Relaxed structures: amorphous Bi40Ti39Pb21 oxide

A learned potential made each cell by melting and quenching, and DFT then relaxed it at 0 K.

A cell of the glass, with its volume free (Bi14O59Pb8Ti15), relaxed in r2SCAN+rVV10:
96
Lattice="11.5698 0 0 0 11.5698 0 0 0 11.5698" pbc="T T T"
Bi 1.74 5.908 0.247
O 9.668 3.281 0.363
Pb 1.191 9.636 0.404
Pb 4.516 0.178 0.728
O 3.198 4.457 0.795
Ti 9.796 5.109 0.755
O 8.571 6.564 0.849
Pb 7.74 8.805 0.806
O 5.198 9.554 0.838
O 10.285 9.48 1.233
Bi 7.437 2.15 1.387
Bi 11.351 1.999 1.477
O 6.078 5.262 1.54
O 11.378 5.316 1.583
O 9.657 0.684 1.664
O 0.617 11.425 2.021
O 5.29 2.583 2.271
Ti 7.454 6.012 2.42
O 1.799 6.893 2.369
Ti 10.242 10.66 2.545
O 6.478 0.403 2.642
O 8.896 4.778 2.604
O 7.128 7.803 2.706
Pb 4.234 4.464 2.873
O 3.381 0.68 3.128
O 2.629 9.559 3.408
O 8.555 10.355 3.358
Bi 11.371 6.362 3.509
Pb 5.514 9.243 3.468
Ti 4.952 1.375 3.645
Ti 2.553 7.814 3.735
O 11.318 1.862 3.867
Bi 1.511 11.374 4.012
O 4.269 7.294 4.064
O 11.131 10.095 4.105
Ti 7.563 0.129 4.224
O 0.754 4.635 4.183
O 6.863 5.386 4.176
O 8.15 1.79 4.293
O 4.742 2.731 4.823
Bi 8.418 3.95 4.782
O 5.799 0.144 5.049
Ti 0.389 3.061 4.998
O 1.311 7.527 5.063
O 9.915 5.998 5.336
Pb 9.577 9.087 5.453
O 1.849 2.228 5.634
Bi 5.577 6.492 5.739
O 6.418 8.416 5.678
O 8.207 10.959 5.989
O 10.76 3.49 6.393
O 7.185 3.436 6.599
Bi 5.245 2.118 6.839
Ti 10.437 5.267 6.876
O 3.361 6.349 6.912
Pb 6.122 10.304 7.007
Bi 1.543 7.726 7.216
O 11.242 9.153 7.221
O 0.57 0.461 7.319
Bi 8.916 1.141 7.318
Ti 1.919 1.677 7.406
O 3.557 3.388 7.355
O 0.221 6.132 7.664
O 3.364 0.616 7.789
O 8.905 5.296 7.867
Ti 3.92 5.027 8.023
O 5.709 5.434 8.028
O 7.099 0.57 8.278
Ti 0.131 10.499 8.339
Ti 7.393 4.063 8.431
O 1.953 10.015 8.492
O 9.882 11.36 8.625
O 1.369 2.626 8.86
O 5.834 3.048 8.891
O 8.437 2.653 9.039
Ti 3.409 10.891 9.288
O 4.502 9.432 9.43
O 3.083 4.957 9.673
Pb 8.828 6.824 9.702
O 4.954 0.562 9.94
Ti 6.498 1.511 9.898
Bi 10.81 3.237 9.91
O 7.578 5.04 10.092
O 11.449 10.02 10.176
Bi 2.772 2.996 10.529
O 10.395 5.516 10.606
Bi 9.689 11.228 10.833
O 11.12 1.245 10.904
O 6.243 7.417 10.895
O 2.64 11.146 10.906
Bi 5.629 5.092 10.99
Ti 4.762 8.446 11.003
O 7.482 0.704 11.295
O 6.205 2.892 11.317
O 0.912 3.658 11.265
O 3.382 7.427 11.42

A cell of the glass, with its volume free (Bi16O62Pb8Ti15), relaxed in r2SCAN+rVV10:
101
Lattice="11.5924 0 0 0 11.5924 0 0 0 11.5924" pbc="T T T"
O 11.464 3.651 0.006
O 2.344 4.576 0.146
O 10.173 1.293 0.333
O 5.624 6.115 0.586
O 0.706 6.82 0.613
O 3.338 8.279 0.552
Pb 5.685 1.299 0.685
O 7.807 8.288 0.661
Bi 9.501 3.418 1.037
Ti 0.78 5.015 1.011
O 1.906 1.711 1.058
O 6.241 10.766 1.334
Ti 7.971 10.077 1.433
O 4.259 3.369 1.87
O 10.592 5.189 1.89
Bi 0.625 8.447 1.937
Bi 3.814 6.762 2.019
O 9.923 9.423 2.071
O 8.59 0.1 2.171
Ti 2.533 2.941 2.189
Pb 4.141 10.239 2.198
Bi 10.7 0.361 2.292
O 1.504 4.473 2.636
O 5.107 8.318 2.72
O 6.339 1.744 2.805
O 10.26 2.396 2.85
Bi 6.218 4.008 2.824
O 8.456 4.457 3.051
O 2.283 7.941 3.261
O 7.488 9.455 3.283
Ti 9.719 5.795 3.399
O 11.103 7.387 3.456
O 8.347 7.043 3.571
O 2.271 2.11 3.804
O 5.54 6.022 3.801
Ti 6.586 7.711 3.768
Bi 7.023 0.072 4.021
Bi 9.559 8.957 4.213
O 5.006 10.925 4.241
O 10.409 11.142 4.407
Pb 9.058 2.943 4.78
O 5.921 3.685 4.951
Bi 1.169 3.448 5.121
O 10.143 5.156 5.08
Bi 1.499 7.146 5.264
O 3.378 4.169 5.365
Ti 4.789 5.268 5.463
O 6.436 8.072 5.452
Pb 1.709 11.497 5.492
Bi 4.551 1.965 5.64
O 11.067 1.941 5.665
O 3.617 6.789 5.801
O 1.803 9.097 6.031
Bi 4.471 9.511 6.067
Ti 10.217 0.121 6.162
O 6.464 0.929 6.191
O 10.864 7.693 6.381
O 8.817 10.439 6.475
O 2.042 2.108 6.623
O 8.932 1.284 6.933
Ti 10.257 6.109 6.878
O 3.541 11.293 6.934
O 0.081 11.186 7.074
O 0.08 4.848 7.197
O 5.253 5.549 7.211
O 8.459 6.037 7.349
Ti 7.495 11.47 7.311
O 6.201 10.075 7.393
O 4.54 2.414 7.719
O 1.814 6.902 7.727
Ti 3.664 6.457 7.816
Bi 6.769 7.721 7.842
Bi 10.44 2.716 7.976
Pb 0.702 9.061 8.037
O 4.452 8.087 8.066
Ti 2.752 2.683 8.229
O 2.945 4.534 8.436
O 10.428 6.328 8.9
O 0.824 3.05 9.048
O 7.543 0.466 9.066
Pb 6.828 2.751 9.061
Pb 4.286 11.37 9.079
O 8.878 3.88 9.245
Bi 0.971 5.371 9.155
Ti 8.688 5.712 9.329
O 10.229 1.075 9.411
O 8.294 8.041 9.439
O 2.84 1.53 9.646
O 6.739 5.955 9.567
O 2.862 9.647 9.658
O 3.503 6.524 9.857
Ti 3.832 8.282 10.352
O 5.66 8.406 10.486
Ti 8.893 0.639 10.588
Pb 4.307 4.562 10.746
Bi 0.733 1.676 10.804
Bi 9.604 8.231 11.037
Ti 6.768 7.058 11.13
O 7.632 1.925 11.223
O 8.728 6.151 11.17
O 8.838 10.513 11.266

A cell of the glass, with its volume free (Bi14O59Pb8Ti15), relaxed in r2SCAN+rVV10:
96
Lattice="11.2943 0 0 0 11.2943 0 0 0 11.2943" pbc="T T T"
O 3.156 8.507 0.066
Bi 10.21 9.041 0.123
O 5.193 4.114 0.202
O 8.559 7.404 0.223
O 8.835 0.438 0.419
O 0.465 10.817 0.734
Bi 4.243 2.201 0.82
Bi 0.572 4.322 0.77
O 0.125 7.401 0.751
O 3.605 5.986 0.897
O 6.36 0.276 1.49
O 10.773 2.594 1.525
O 5.107 8.843 1.548
O 3.576 11.127 1.509
O 2.191 2.991 1.736
Ti 5.205 5.149 1.793
O 6.956 5.586 1.783
Ti 3.583 7.559 1.804
Bi 7.719 7.711 2.158
O 9.738 8.845 2.247
Ti 5.195 10.624 2.425
O 2.046 7.799 2.63
O 0.28 5.399 2.723
Ti 10.942 7.176 2.73
Bi 0.816 1.355 2.751
O 4.897 3.673 2.796
Pb 8.288 0.387 2.883
O 9.201 6.461 3.128
O 4.662 6.58 3.09
Bi 8.528 4.313 3.295
O 7.179 2.261 3.62
O 6.462 9.923 3.668
O 4.741 0.771 3.768
Bi 2.236 4.428 3.804
O 10.398 1.08 4.223
Ti 5.417 2.405 4.156
O 0.94 2.824 4.424
O 11.252 7.84 4.384
O 1.232 10.332 4.527
O 7.092 4.927 4.727
Pb 2.136 8.231 4.833
O 3.609 3.099 4.968
O 9.722 3.841 5.131
Pb 5.731 6.693 5.145
Bi 10.484 10.058 5.166
O 1.662 5.713 5.545
Ti 10.642 2.384 5.633
Bi 2.614 0.342 5.685
Pb 6.301 10.785 5.717
O 4.111 10.123 5.817
O 5.705 2.418 6.009
O 4.329 5.346 6.355
O 8.977 1.761 6.486
Ti 4.188 3.511 6.686
Pb 7.672 3.689 6.712
O 11.032 0.211 6.776
O 8.585 10.291 6.849
Bi 10.379 6.767 7.032
O 11.206 8.899 7.002
Ti 2.416 5.835 7.14
O 5.756 8.831 7.141
O 0.307 2.89 7.337
O 3.262 1.82 7.362
O 2.296 10.298 7.439
O 3.195 7.52 7.645
Ti 3.99 9.163 7.588
Ti 9.187 0.446 7.794
O 2.719 4.17 7.9
O 9.473 4.871 7.936
O 0.781 6.109 8.07
Ti 0.528 10.233 8.18
O 5.391 3.476 8.311
Pb 7.587 9.041 8.588
Bi 5.142 1.391 8.713
Ti 1.917 2.329 8.678
Ti 10.573 3.683 8.784
O 9.478 7.366 8.917
O 7.595 0.266 9.005
O 9.539 2.24 9.043
O 1.209 0.71 9.088
O 10.205 10.819 9.162
O 4.37 9.771 9.33
Pb 4.484 5.204 9.721
O 0.963 9.154 9.68
O 0.865 3.295 9.886
O 3.396 2.06 9.997
Bi 8.424 5.855 10.045
Pb 1.59 7.069 10.279
O 5.668 7.264 10.278
O 10.098 4.673 10.541
O 5.983 1.584 10.675
Bi 10.677 1.16 10.758
Ti 5.1 8.797 10.822
Ti 7.223 0.241 10.879
O 6.716 9.775 10.863
Bi 2.373 10.583 10.971
